Relaxed structures from a DFT study of interstitial H in amorphous In-Ga-Zn oxide (In:Ga:Zn = 1:1:4)

They can include metastable forms and reference structures, such as a clean host or a free molecule. Learned potentials proposed many of the starting structures, and made any amorphous part.

A periodic cell (Ga12HIn12O84Zn48, charge +1), relaxed in r2SCAN:
157
Lattice="12.551 0 0 0 12.551 0 0 0 12.551" pbc="T T T"
O 0.61 8.733 0.102
O 6.98 9.272 0.106
O 0.668 4.494 0.327
In 0.178 6.614 0.446
O 10.504 6.127 0.463
O 8.695 11.911 0.545
O 10.324 2.831 0.711
In 6.97 5.903 0.688
Zn 1.825 10.16 0.651
O 5.595 11.908 0.662
Zn 3.761 0.001 0.771
Zn 2.091 3.256 0.838
O 0.126 11.379 0.775
Zn 3.937 5.711 0.88
O 5.544 2.309 0.967
Zn 9.302 1.226 1.109
Zn 1.087 0.399 1.535
O 2.73 1.55 1.481
O 10.037 9.667 1.491
O 7.967 4.321 1.572
Zn 9.932 4.544 1.581
Zn 9.954 7.722 1.626
Zn 12.004 9.724 1.713
O 5.35 6.481 1.907
O 8.101 7.244 1.925
O 2.727 11.274 1.908
O 3.188 4.335 1.984
Ga 6.937 2.905 2.084
Zn 6.921 8.844 2.099
O 11.969 7.639 2.19
Ga 9.138 11.1 2.19
O 7.785 1.297 2.422
Zn 6.434 12.344 2.401
In 4.169 2.46 2.738
O 10.04 12.546 2.872
O 7.49 10.672 2.958
O 4.899 0.499 3.319
O 0.856 0.583 3.494
O 5.873 3.383 3.53
O 10.195 5.069 3.486
Zn 2.419 4.985 3.55
Zn 8.453 6.197 3.6
O 0.009 10.51 3.642
Ga 5.402 6.629 3.749
O 5.784 8.471 3.661
In 2.024 11.191 3.814
Zn 11.677 12.373 3.832
In 11.598 6.717 3.984
Zn 8.851 0.846 4.248
O 9.709 7.558 4.267
O 2.944 3.137 4.402
O 0.933 5.812 4.463
Zn 4.416 9.356 4.501
O 6.882 5.953 4.624
O 3.76 6.158 4.585
O 2.583 9.294 4.638
Zn 1.852 1.627 4.798
Zn 9.78 3.802 4.948
Zn 7.142 10.519 4.939
Ga 4.74 0.117 5.085
O 8.438 2.464 5.153
Zn 6.516 2.764 5.23
Zn 2.009 7.534 5.208
O 11.668 3.219 5.323
O 2.897 12.453 5.293
O 12.491 8.083 5.447
Ga 12.212 9.911 5.366
O 10.386 10.13 5.402
O 5.243 10.893 5.401
O 10.918 0.399 5.559
Zn 3.893 4.39 5.63
O 8.162 12.062 5.576
Ga 9.389 8.632 5.67
O 5.656 1.266 6.143
In 0.421 4.561 6.09
O 7.654 9.03 6.108
Ga 11.821 1.702 6.394
Zn 7.136 5.326 6.412
Zn 9.834 11.633 6.51
O 5.566 4.118 6.59
O 1.107 1.51 6.657
O 8.996 4.559 6.689
O 0.472 10.89 6.731
O 2.296 4.288 6.865
Zn 7.239 0.479 6.984
Zn 1.904 12.2 7.02
O 9.978 7.902 7.248
O 1.849 7.324 7.269
Zn 12.216 7.629 7.337
Zn 4.716 10.628 7.311
O 11.868 5.677 7.471
Zn 9.798 6.021 7.549
O 5.08 8.719 7.489
Ga 6.86 8.223 7.569
Zn 9.26 2.958 7.838
H 2.084 8.102 7.809
O 11.14 2.297 7.999
O 7.251 6.476 7.994
Zn 2.017 2.692 8.136
O 6.119 11.822 8.093
Ga 4.881 3.925 8.305
Zn 2.297 5.691 8.272
O 10.198 11.032 8.347
O 3.341 11.725 8.266
O 8.34 1.267 8.386
O 3.892 2.398 8.512
Zn 12.233 10.799 8.512
Zn 4.72 0.653 8.827
O 4.152 5.645 8.798
O 11.962 8.822 8.82
Zn 4.213 7.776 8.888
In 9.804 9.005 9.043
O 7.539 9.095 9.134
O 1.276 4.547 9.426
O 1.123 1.569 9.492
O 9.975 6.28 9.537
Ga 6.716 10.784 9.465
Zn 9.402 12.497 9.462
Ga 11.86 1.857 9.638
O 8.784 3.715 9.64
In 11.821 5.211 9.62
Zn 8.023 5.471 9.582
O 6.046 3.94 9.749
O 2.574 8.651 9.688
Zn 7.367 2.31 9.823
In 3.023 10.81 10.213
O 0.733 10.878 10.222
O 11.006 0.445 10.436
Zn 5.353 5.705 10.444
O 5.189 10.566 10.4
O 5.754 1.238 10.467
In 0.564 8.692 10.544
O 8.029 11.509 10.526
O 11.419 3.381 10.638
O 5.13 7.592 10.63
O 0.001 6.688 10.893
Zn 6.952 8.219 10.979
Ga 2.034 1.49 11.097
O 9.739 8.852 11.099
Zn 1.916 4.896 11.195
Zn 9.557 3.073 11.336
O 7.747 6.439 11.325
O 3.073 0.036 11.404
Zn 9.762 6.907 11.409
O 2.938 3.096 11.501
Zn 3.379 7.927 11.512
In 5.066 2.924 11.587
Zn 12.286 12.052 11.568
O 8.102 1.928 11.788
In 6.991 0.211 11.934
Zn 8.818 10.19 12.108
O 5.313 4.932 12.208
O 3.381 9.73 12.151
O 0.578 1.369 12.292
O 2.542 6.4 12.278
Zn 5.269 10.163 12.333
Zn 12.07 2.987 12.515

A periodic cell (Ga12HIn12O84Zn48, charge +1), relaxed in HSE06:
157
Lattice="12.551 0 0 0 12.551 0 0 0 12.551" pbc="T T T"
O 0.602 8.737 0.105
O 6.962 9.264 0.101
O 0.664 4.508 0.336
In 0.164 6.621 0.447
O 10.496 6.139 0.466
O 8.684 11.902 0.543
Zn 1.828 10.168 0.636
O 5.597 11.917 0.642
O 10.326 2.843 0.71
In 6.969 5.898 0.694
Zn 3.759 0.005 0.762
Zn 2.09 3.258 0.84
O 0.133 11.383 0.767
Zn 3.938 5.704 0.89
O 5.54 2.321 0.961
Zn 9.285 1.233 1.083
Zn 1.095 0.402 1.529
O 2.738 1.554 1.481
O 7.96 4.309 1.543
O 10.029 9.668 1.494
Zn 9.924 4.55 1.59
Zn 9.95 7.722 1.626
Zn 11.994 9.727 1.691
O 5.361 6.462 1.912
O 8.099 7.238 1.932
O 2.728 11.275 1.905
O 3.177 4.334 1.989
Ga 6.933 2.905 2.076
Zn 6.917 8.836 2.104
O 11.972 7.628 2.191
Ga 9.131 11.104 2.183
O 7.779 1.298 2.405
Zn 6.431 12.346 2.382
In 4.17 2.467 2.73
O 10.033 12.538 2.872
O 7.49 10.673 2.957
O 4.902 0.509 3.307
O 0.854 0.578 3.483
O 5.87 3.379 3.515
O 10.198 5.078 3.493
Zn 2.423 4.981 3.567
Zn 8.455 6.216 3.618
O 5.76 8.457 3.648
O 0.009 10.511 3.649
Ga 5.403 6.617 3.751
In 2.014 11.186 3.795
Zn 11.673 12.374 3.83
In 11.6 6.72 3.977
Zn 8.839 0.846 4.235
O 9.725 7.55 4.298
O 2.952 3.127 4.399
O 0.92 5.814 4.469
Zn 4.418 9.363 4.504
O 6.881 5.955 4.632
O 3.767 6.142 4.588
O 2.581 9.297 4.614
Zn 1.856 1.615 4.786
Zn 7.154 10.525 4.944
Zn 9.794 3.805 4.959
Ga 4.741 0.113 5.064
O 8.441 2.474 5.117
Zn 6.519 2.759 5.211
Zn 1.992 7.554 5.22
O 11.688 3.227 5.343
O 2.901 12.431 5.267
Ga 12.217 9.905 5.366
O 10.397 10.119 5.424
O 5.248 10.896 5.396
O 12.483 8.079 5.453
O 10.948 0.399 5.567
Zn 3.895 4.38 5.636
O 8.173 12.066 5.582
Ga 9.399 8.627 5.69
O 5.664 1.256 6.112
In 0.413 4.587 6.098
O 7.662 9.022 6.102
Ga 11.837 1.705 6.397
Zn 7.138 5.323 6.422
Zn 9.851 11.64 6.502
O 1.118 1.482 6.647
O 5.568 4.11 6.598
O 9.002 4.555 6.7
O 0.479 10.865 6.737
O 2.275 4.27 6.866
Zn 7.233 0.481 6.981
Zn 1.917 12.166 6.992
O 1.848 7.321 7.279
Zn 12.21 7.634 7.349
O 9.966 7.907 7.276
Zn 4.729 10.633 7.311
O 11.874 5.681 7.486
O 5.094 8.724 7.491
Zn 9.806 6.018 7.567
Ga 6.87 8.224 7.566
H 2.072 8.083 7.84
Zn 9.273 2.96 7.863
O 11.15 2.286 7.998
O 7.258 6.482 7.998
Zn 2.042 2.645 8.096
O 6.119 11.83 8.1
Ga 4.888 3.923 8.311
Zn 2.303 5.674 8.268
O 3.339 11.713 8.268
O 8.338 1.267 8.386
O 10.198 11.039 8.351
O 3.909 2.391 8.502
Zn 12.233 10.785 8.514
O 4.157 5.641 8.788
O 11.95 8.819 8.842
Zn 4.714 0.64 8.856
Zn 4.214 7.784 8.882
In 9.799 9.035 9.043
O 7.538 9.107 9.124
O 1.13 1.599 9.497
O 1.272 4.596 9.458
O 9.978 6.233 9.549
Ga 6.713 10.784 9.463
Zn 9.406 12.503 9.472
Ga 11.869 1.87 9.639
In 11.834 5.226 9.638
Zn 8.025 5.465 9.595
O 8.768 3.703 9.654
O 2.561 8.649 9.685
Zn 7.365 2.302 9.83
O 6.036 3.937 9.76
In 3.015 10.807 10.208
O 0.74 10.868 10.223
O 11.023 0.454 10.429
Zn 5.332 5.705 10.448
O 5.18 10.575 10.383
O 5.752 1.25 10.489
O 8.017 11.512 10.523
O 11.419 3.39 10.629
O 5.124 7.595 10.62
In 0.563 8.694 10.553
O 12.513 6.716 10.913
Zn 6.951 8.206 10.974
Ga 2.039 1.504 11.097
O 9.705 8.85 11.081
Zn 1.921 4.903 11.22
Zn 9.557 3.082 11.342
O 7.738 6.432 11.336
O 3.059 0.037 11.389
Zn 9.764 6.908 11.398
O 2.949 3.099 11.506
Zn 3.376 7.933 11.504
In 5.066 2.935 11.595
Zn 12.304 12.061 11.56
O 8.128 1.893 11.788
In 6.991 0.208 11.925
O 3.376 9.74 12.133
Zn 8.791 10.18 12.112
O 5.312 4.936 12.209
O 0.589 1.39 12.293
O 2.546 6.415 12.29
Zn 5.265 10.175 12.313
Zn 12.066 3.004 12.506

A periodic cell (Ga12HIn12O84Zn48, charge +1), relaxed in r2SCAN:
157
Lattice="12.551 0 0 0 12.551 0 0 0 12.551" pbc="T T T"
O 6.959 9.271 0.014
O 0.563 8.804 0.22
O 0.673 4.536 0.366
O 10.466 6.177 0.509
In 0.184 6.643 0.511
O 8.723 11.918 0.513
In 6.999 5.965 0.649
O 10.315 2.868 0.728
Zn 1.851 10.187 0.65
O 5.594 11.923 0.655
Zn 3.768 0.039 0.795
O 0.131 11.442 0.789
Zn 2.081 3.274 0.873
Zn 3.949 5.758 0.859
O 5.542 2.36 0.964
Zn 9.315 1.245 1.099
Zn 1.083 0.438 1.548
O 2.73 1.573 1.507
O 7.97 4.356 1.516
O 10.053 9.678 1.49
Zn 9.928 4.586 1.604
Zn 9.974 7.739 1.726
Zn 12.019 9.756 1.755
O 5.377 6.446 1.912
O 8.091 7.287 1.942
O 2.776 11.261 1.909
O 3.198 4.38 1.98
Ga 6.955 2.946 2.06
Zn 6.913 8.877 2.063
Ga 9.148 11.118 2.16
O 11.996 7.626 2.258
O 7.797 1.33 2.404
Zn 6.443 12.383 2.388
In 4.19 2.509 2.736
O 10.05 -0.001 2.867
O 7.488 10.699 2.916
O 4.906 0.539 3.295
O 0.859 0.564 3.501
O 5.903 3.428 3.512
O 10.2 5.104 3.515
Zn 2.442 5.018 3.561
Zn 8.476 6.245 3.62
O 5.764 8.482 3.607
Ga 5.434 6.636 3.749
O 0.032 10.485 3.666
In 2.051 11.175 3.81
Zn 11.683 12.34 3.844
In 11.664 6.731 4.061
O 9.771 7.615 4.224
Zn 8.89 0.877 4.252
O 2.956 3.145 4.4
O 0.97 5.792 4.508
Zn 4.455 9.366 4.535
O 3.8 6.16 4.628
O 6.915 5.998 4.657
O 2.618 9.308 4.69
Zn 1.858 1.629 4.776
Zn 7.141 10.587 4.897
Zn 9.786 3.837 4.959
Ga 4.753 0.151 5.062
O 8.462 2.493 5.158
Zn 6.545 2.79 5.203
O 11.668 3.239 5.342
O 2.914 12.467 5.277
Zn 2.19 7.535 5.394
Ga 12.259 9.868 5.398
O 10.439 10.131 5.437
O 5.254 10.937 5.386
O 10.901 0.422 5.542
O 0.037 8.06 5.554
Ga 9.38 8.669 5.629
O 8.179 12.095 5.569
Zn 3.894 4.378 5.652
O 7.633 9.079 6.007
O 5.687 1.29 6.105
In 0.427 4.564 6.117
Ga 11.804 1.71 6.394
Zn 7.156 5.347 6.446
Zn 9.84 11.645 6.503
O 1.086 1.45 6.626
O 5.597 4.091 6.568
O 9.037 4.619 6.715
O 0.48 10.898 6.738
O 2.28 4.177 6.896
Zn 7.245 0.509 6.98
Zn 1.931 12.156 6.983
O 9.685 7.907 7.25
O 5.141 8.729 7.342
Zn 4.719 10.623 7.297
O 2.196 7.356 7.427
O 11.978 5.776 7.516
Zn 9.967 6.062 7.503
Zn 0.164 7.657 7.475
Ga 6.94 8.256 7.508
Zn 9.26 3.015 7.869
O 11.14 2.335 7.997
Zn 2.055 2.531 8.041
O 7.085 6.49 8.031
O 6.124 11.828 8.077
Ga 4.904 3.792 8.262
Zn 2.232 5.608 8.277
Zn 4.245 7.424 8.35
O 10.188 11.08 8.349
O 3.32 11.676 8.278
O 8.332 1.312 8.39
O 3.908 2.279 8.476
Zn 12.211 10.847 8.494
O 4.136 5.477 8.706
O 11.951 8.847 8.755
Zn 4.742 0.575 8.899
H 2.127 8.425 8.899
In 9.798 9.021 8.985
O 7.54 9.118 9.12
O 1.107 1.635 9.506
Zn 8.072 5.581 9.548
O 9.965 6.369 9.518
Ga 6.708 10.796 9.46
Zn 9.398 12.538 9.467
O 1.227 4.66 9.553
Ga 11.844 1.941 9.652
O 8.761 3.789 9.659
O 6.01 3.876 9.746
In 11.807 5.314 9.698
Zn 7.371 2.334 9.835
O 2.215 8.764 9.819
In 2.938 10.859 10.236
Zn 5.325 5.697 10.338
O 4.971 7.586 10.296
O 0.587 10.986 10.263
O 5.157 10.61 10.373
O 10.944 0.573 10.483
O 5.755 1.224 10.502
O 8.035 11.504 10.516
O 11.393 3.459 10.656
In 0.089 8.904 10.742
Zn 6.736 8.221 10.878
O 12.331 6.839 11.011
Ga 2.023 1.541 11.108
O 10.055 8.993 11.067
Zn 1.962 4.909 11.268
O 7.761 6.575 11.293
Zn 3.326 7.916 11.328
O 3.035 0.066 11.423
Zn 9.536 3.123 11.352
Zn 9.823 7.009 11.423
O 2.956 3.123 11.525
In 5.088 2.961 11.587
Zn 12.211 12.177 11.623
O 8.095 1.953 11.789
In 7.012 0.213 11.932
O 5.321 5.019 12.141
O 3.354 9.708 12.078
Zn 8.844 10.175 12.052
O 0.575 1.45 12.312
O 2.528 6.463 12.286
Zn 5.233 10.203 12.304
Zn 12.05 3.058 12.527

A periodic cell (Ga12HIn12O84Zn48, charge +1), relaxed in HSE06:
157
Lattice="12.551 0 0 0 12.551 0 0 0 12.551" pbc="T T T"
O 6.932 9.258 0.015
O 0.55 8.802 0.212
O 0.668 4.549 0.371
O 10.463 6.183 0.494
In 0.162 6.648 0.503
O 8.701 11.905 0.514
Zn 1.847 10.193 0.639
O 5.592 11.93 0.639
O 10.315 2.879 0.72
In 6.993 5.957 0.658
Zn 3.762 0.038 0.795
O 0.142 11.442 0.786
Zn 2.082 3.279 0.87
Zn 3.949 5.748 0.871
O 5.537 2.366 0.955
Zn 9.289 1.254 1.066
Zn 1.083 0.448 1.543
O 2.735 1.577 1.507
O 7.96 4.341 1.481
O 10.044 9.68 1.509
Zn 9.917 4.591 1.608
Zn 9.971 7.739 1.704
Zn 12.004 9.765 1.741
O 5.384 6.435 1.916
O 8.095 7.278 1.947
O 2.779 11.252 1.911
O 3.187 4.376 1.986
Ga 6.948 2.943 2.051
Zn 6.912 8.868 2.071
O 11.987 7.615 2.249
Ga 9.138 11.124 2.158
O 7.79 1.331 2.387
Zn 6.439 12.383 2.373
In 4.188 2.513 2.729
O 7.486 10.701 2.919
O 10.043 12.545 2.868
O 4.907 0.547 3.286
O 0.857 0.563 3.492
O 5.898 3.421 3.497
O 10.198 5.111 3.512
Zn 2.439 5.011 3.574
Zn 8.478 6.265 3.639
O 5.743 8.47 3.594
Ga 5.43 6.631 3.75
O 0.031 10.489 3.674
In 2.039 11.177 3.793
Zn 11.679 12.346 3.842
In 11.665 6.733 4.047
Zn 8.882 0.881 4.24
O 9.787 7.589 4.289
O 2.965 3.138 4.397
O 0.941 5.778 4.499
Zn 4.458 9.388 4.517
O 3.795 6.156 4.627
O 6.908 5.998 4.66
O 2.619 9.32 4.666
Zn 1.862 1.621 4.771
Zn 7.155 10.592 4.907
Ga 4.752 0.149 5.046
Zn 9.798 3.845 4.97
O 8.464 2.506 5.126
Zn 6.546 2.787 5.186
O 2.916 12.452 5.256
O 11.681 3.247 5.365
Zn 2.188 7.56 5.401
Ga 12.271 9.864 5.399
O 5.261 10.942 5.381
O 10.456 10.113 5.474
O 10.93 0.423 5.55
O 0.044 8.058 5.55
O 8.193 12.099 5.574
Zn 3.897 4.373 5.654
Ga 9.393 8.663 5.669
O 7.643 9.074 6.006
O 5.692 1.282 6.081
In 0.419 4.586 6.122
Ga 11.82 1.715 6.399
Zn 7.158 5.349 6.452
Zn 9.859 11.652 6.495
O 1.097 1.44 6.624
O 5.599 4.086 6.573
O 9.044 4.622 6.728
O 0.491 10.877 6.748
O 2.263 4.179 6.888
Zn 7.241 0.508 6.976
Zn 1.94 12.139 6.963
O 9.65 7.917 7.305
Zn 4.731 10.625 7.296
O 2.194 7.364 7.433
O 5.161 8.734 7.355
O 11.983 5.782 7.525
Zn 9.973 6.07 7.527
Zn 0.164 7.663 7.477
Ga 6.957 8.26 7.514
Zn 9.271 3.016 7.889
O 11.146 2.319 8
Zn 2.067 2.522 8.03
O 7.09 6.495 8.037
O 6.121 11.835 8.082
Ga 4.913 3.796 8.266
Zn 2.248 5.605 8.267
O 3.32 11.671 8.279
O 8.327 1.312 8.39
Zn 4.269 7.428 8.361
O 10.191 11.091 8.356
O 3.919 2.283 8.462
Zn 12.212 10.834 8.498
O 4.145 5.478 8.699
O 11.94 8.842 8.775
Zn 4.737 0.576 8.909
H 2.146 8.412 8.885
In 9.794 9.065 9.001
O 7.534 9.133 9.122
O 1.113 1.653 9.513
O 9.977 6.306 9.54
Ga 6.699 10.801 9.46
Zn 9.399 12.548 9.478
O 1.236 4.689 9.56
Zn 8.072 5.566 9.555
Ga 11.852 1.942 9.654
O 8.745 3.77 9.672
In 11.825 5.315 9.707
Zn 7.366 2.325 9.843
O 6 3.873 9.757
O 2.232 8.761 9.799
In 2.942 10.866 10.229
O 4.971 7.582 10.302
O 0.607 10.965 10.263
Zn 5.31 5.692 10.35
O 5.149 10.622 10.366
O 10.966 0.567 10.475
O 5.749 1.238 10.518
O 8.017 11.514 10.514
O 11.398 3.46 10.645
In 0.151 8.882 10.725
Zn 6.741 8.21 10.872
O 12.353 6.84 11.007
Ga 2.024 1.551 11.111
O 9.984 8.979 11.064
Zn 1.956 4.923 11.281
O 7.737 6.556 11.301
Zn 3.33 7.923 11.331
O 3.021 0.067 11.415
Zn 9.536 3.132 11.356
Zn 9.799 7.004 11.409
O 2.957 3.127 11.527
In 5.078 2.968 11.592
Zn 12.236 12.171 11.612
O 8.126 1.91 11.787
In 7.001 0.212 11.925
O 5.317 5.013 12.148
O 3.342 9.72 12.059
Zn 8.799 10.17 12.055
O 0.582 1.465 12.316
O 2.538 6.473 12.293
Zn 5.224 10.212 12.292
Zn 12.047 3.071 12.517

A periodic cell (Ga12HIn12O84Zn48, charge +1), relaxed in r2SCAN:
157
Lattice="12.551 0 0 0 12.551 0 0 0 12.551" pbc="T T T"
O 0.574 8.779 0.125
O 6.939 9.242 0.085
O 0.68 4.54 0.321
In 0.18 6.648 0.445
O 10.492 6.153 0.453
O 8.661 11.889 0.546
Zn 1.819 10.181 0.649
O 10.342 2.835 0.719
In 6.986 5.932 0.657
O 5.59 11.937 0.676
Zn 3.761 0.04 0.752
Zn 2.116 3.335 0.831
O 0.099 11.419 0.787
O 5.552 2.386 0.943
Zn 3.923 5.756 0.877
Zn 9.279 1.231 1.065
O 2.733 1.608 1.441
Zn 1.089 0.445 1.501
O 7.983 4.343 1.528
O 10.024 9.662 1.516
Zn 9.956 4.554 1.566
Zn 9.966 7.72 1.629
Zn 11.989 9.747 1.692
O 5.377 6.428 1.92
O 2.699 11.341 1.879
O 3.188 4.403 2.03
O 8.106 7.252 1.956
Ga 6.954 2.94 2.065
Zn 6.943 8.86 2.095
O 11.97 7.653 2.2
Ga 9.128 11.101 2.187
O 7.774 1.319 2.404
Zn 6.44 12.36 2.401
In 4.187 2.486 2.692
O 10.019 0.006 2.852
O 7.479 10.675 2.966
O 4.881 0.521 3.273
O 0.833 0.624 3.462
O 5.882 3.418 3.513
O 10.244 5.062 3.466
Zn 2.338 4.92 3.604
Zn 8.556 6.176 3.594
Ga 5.579 6.583 3.722
O 5.798 8.435 3.659
O 12.533 10.538 3.654
In 1.992 11.266 3.78
Zn 11.659 12.417 3.792
In 11.668 6.724 3.995
Zn 8.846 0.86 4.221
O 9.78 7.529 4.332
O 2.936 3.074 4.357
O 0.875 5.718 4.461
Zn 4.471 9.389 4.479
O 3.989 5.935 4.65
O 7.003 5.925 4.643
O 2.631 9.421 4.584
Zn 1.801 1.619 4.817
Ga 4.728 0.144 5.04
Zn 9.83 3.819 4.951
Zn 7.161 10.545 4.961
O 8.48 2.488 5.109
Zn 6.581 2.77 5.181
O 2.893 12.474 5.282
O 11.685 3.206 5.361
H 3.723 6.464 5.428
Ga 12.118 9.992 5.371
O 10.303 10.146 5.41
O 5.259 10.935 5.368
O 10.932 0.378 5.554
O 12.483 8.158 5.553
O 8.139 12.112 5.573
Zn 3.929 4.001 5.708
Zn 1.899 8.165 5.746
Ga 9.344 8.619 5.686
O 5.654 1.303 6.07
In 0.399 4.591 6.141
O 7.615 9.019 6.105
Ga 11.811 1.684 6.412
Zn 7.147 5.285 6.439
Zn 9.789 11.676 6.516
O 5.613 4.049 6.627
O 1.088 1.435 6.666
O 9.021 4.552 6.697
O 0.473 10.866 6.736
O 2.274 4.118 6.838
Zn 7.199 0.527 6.981
Zn 1.916 12.168 7.015
O 2.51 7.196 7.174
O 9.919 7.934 7.294
Zn 4.723 10.666 7.281
Zn 12.004 7.675 7.388
O 5.072 8.771 7.42
O 11.854 5.739 7.487
Zn 9.678 6.049 7.623
Ga 6.808 8.215 7.586
Zn 9.276 2.977 7.859
O 11.137 2.283 8.015
O 7.284 6.477 7.988
Zn 2.035 2.601 8.12
O 6.112 11.85 8.088
Zn 2.275 5.616 8.186
O 10.185 11.096 8.342
O 3.332 11.702 8.272
O 8.326 1.291 8.372
Ga 4.913 3.842 8.351
O 3.917 2.314 8.503
Zn 12.224 10.847 8.521
Zn 3.805 7.862 8.565
O 4.095 5.447 8.823
O 11.899 8.885 8.839
Zn 4.708 0.593 8.924
O 7.508 9.118 9.128
In 9.745 9.102 9.065
O 1.239 4.587 9.414
O 1.121 1.585 9.508
Ga 6.696 10.804 9.462
Zn 9.392 12.546 9.474
In 11.804 5.252 9.639
O 9.945 6.267 9.566
Ga 11.863 1.888 9.661
O 8.805 3.715 9.665
Zn 7.941 5.432 9.651
Zn 7.388 2.308 9.838
O 6.109 3.945 9.773
O 2.478 8.757 9.772
In 2.993 10.829 10.238
O 0.676 10.946 10.238
Zn 5.195 5.777 10.38
O 5.022 7.67 10.353
O 5.187 10.69 10.442
O 10.968 0.508 10.473
O 5.764 1.27 10.497
O 8.029 11.515 10.51
In 0.495 8.753 10.565
O 11.433 3.414 10.652
O 12.522 6.741 10.905
Zn 6.792 8.219 10.923
Ga 2.04 1.535 11.109
O 9.784 8.904 11.112
Zn 1.934 4.955 11.152
Zn 9.581 3.07 11.348
O 7.723 6.514 11.315
O 3.081 0.076 11.388
Zn 9.743 6.958 11.402
Zn 3.382 7.963 11.414
O 2.948 3.147 11.489
In 5.082 2.998 11.57
Zn 12.248 12.094 11.585
O 8.142 1.898 11.811
In 6.977 0.207 11.922
Zn 8.773 10.178 12.102
O 5.292 5.032 12.155
O 3.391 9.738 12.186
O 0.576 1.403 12.285
O 2.553 6.448 12.256
Zn 5.253 10.193 12.358
Zn 12.086 3.03 12.527

A periodic cell (Ga12HIn12O84Zn48, charge +1), relaxed in HSE06:
157
Lattice="12.551 0 0 0 12.551 0 0 0 12.551" pbc="T T T"
O 0.572 8.781 0.131
O 6.917 9.236 0.08
O 0.679 4.554 0.327
In 0.166 6.653 0.448
O 10.482 6.162 0.462
O 8.653 11.882 0.545
Zn 1.823 10.191 0.635
Zn 3.759 0.044 0.742
O 10.344 2.846 0.715
In 6.983 5.928 0.665
O 5.593 11.946 0.655
Zn 2.117 3.336 0.831
O 0.11 11.423 0.779
O 5.547 2.397 0.941
Zn 3.922 5.751 0.886
Zn 9.275 1.236 1.056
O 2.743 1.612 1.443
Zn 1.095 0.451 1.496
O 7.972 4.333 1.503
O 10.02 9.662 1.528
Zn 9.942 4.559 1.574
Zn 9.96 7.721 1.633
Zn 11.981 9.75 1.672
O 5.384 6.414 1.926
O 2.703 11.34 1.878
O 3.176 4.401 2.036
O 8.1 7.248 1.964
Ga 6.948 2.939 2.06
Zn 6.935 8.855 2.097
O 11.974 7.638 2.203
Ga 9.122 11.105 2.181
O 7.77 1.32 2.389
Zn 6.437 12.362 2.383
In 4.188 2.492 2.688
O 10.014 0.001 2.851
O 7.479 10.677 2.963
O 4.887 0.533 3.265
O 0.832 0.618 3.452
O 5.879 3.412 3.501
O 10.232 5.068 3.473
Zn 2.337 4.911 3.622
Zn 8.549 6.194 3.614
O 5.766 8.429 3.642
Ga 5.569 6.583 3.725
O 12.536 10.538 3.66
In 1.985 11.263 3.762
Zn 11.656 12.414 3.792
In 11.665 6.715 3.987
Zn 8.836 0.858 4.212
O 2.948 3.067 4.361
O 9.797 7.516 4.363
O 0.843 5.689 4.458
Zn 4.466 9.408 4.473
O 2.625 9.436 4.583
O 3.978 5.94 4.659
O 6.988 5.935 4.652
Zn 1.808 1.607 4.802
Ga 4.731 0.144 5.023
Zn 9.836 3.817 4.962
Zn 7.17 10.551 4.963
O 8.479 2.492 5.082
Zn 6.58 2.765 5.167
O 2.898 12.46 5.257
O 11.693 3.207 5.381
H 3.711 6.464 5.437
Ga 12.13 9.982 5.369
O 10.319 10.131 5.43
O 5.265 10.942 5.362
O 10.96 0.37 5.561
O 12.489 8.15 5.559
O 8.152 12.111 5.579
Zn 3.922 4.009 5.719
Zn 1.9 8.171 5.749
Ga 9.354 8.617 5.701
O 5.664 1.292 6.048
O 7.624 9.012 6.097
In 0.385 4.601 6.153
Ga 11.824 1.681 6.415
Zn 7.141 5.286 6.449
Zn 9.807 11.675 6.51
O 5.612 4.039 6.634
O 1.096 1.411 6.654
O 9.019 4.548 6.706
O 0.48 10.84 6.742
O 2.248 4.107 6.84
Zn 7.198 0.525 6.979
Zn 1.928 12.136 6.986
O 2.578 7.178 7.133
O 9.905 7.94 7.318
Zn 4.739 10.678 7.28
Zn 11.976 7.684 7.39
O 5.095 8.789 7.436
O 11.858 5.746 7.498
Zn 9.679 6.045 7.634
Ga 6.822 8.221 7.586
Zn 9.286 2.976 7.88
O 11.144 2.269 8.013
O 7.289 6.484 7.991
Zn 2.062 2.553 8.08
O 6.116 11.857 8.097
Zn 2.301 5.612 8.174
O 10.184 11.097 8.349
O 3.328 11.689 8.272
O 8.324 1.29 8.376
Ga 4.925 3.824 8.359
O 3.935 2.296 8.487
Zn 12.222 10.829 8.522
Zn 3.815 7.877 8.557
O 4.102 5.415 8.829
O 11.889 8.878 8.859
Zn 4.707 0.576 8.954
O 7.512 9.129 9.123
In 9.742 9.124 9.07
O 1.237 4.668 9.438
Zn 9.396 -0.001 9.484
O 1.127 1.622 9.513
Ga 6.694 10.804 9.461
O 9.943 6.232 9.574
Ga 11.87 1.903 9.66
O 8.796 3.705 9.676
In 11.815 5.275 9.655
Zn 7.95 5.428 9.665
Zn 7.388 2.3 9.846
O 6.105 3.93 9.786
O 2.465 8.755 9.766
In 2.984 10.824 10.229
O 0.682 10.935 10.238
O 5.017 7.663 10.348
Zn 5.184 5.771 10.383
O 5.176 10.693 10.42
O 10.985 0.519 10.466
O 5.76 1.276 10.522
O 8.016 11.52 10.511
O 11.437 3.428 10.64
In 0.497 8.756 10.573
O 12.458 6.779 10.931
Zn 6.79 8.204 10.916
Ga 2.045 1.546 11.108
O 9.751 8.904 11.101
Zn 1.946 4.958 11.173
O 7.716 6.506 11.328
O 3.065 0.073 11.373
Zn 9.583 3.077 11.352
Zn 9.75 6.961 11.394
Zn 3.379 7.969 11.406
O 2.96 3.148 11.493
In 5.085 3.006 11.579
Zn 12.266 12.103 11.575
O 8.163 1.872 11.805
In 6.982 0.21 11.919
Zn 8.739 10.173 12.1
O 5.291 5.033 12.158
O 3.384 9.75 12.164
O 0.588 1.426 12.287
O 2.556 6.461 12.264
Zn 5.247 10.209 12.335
Zn 12.083 3.048 12.514
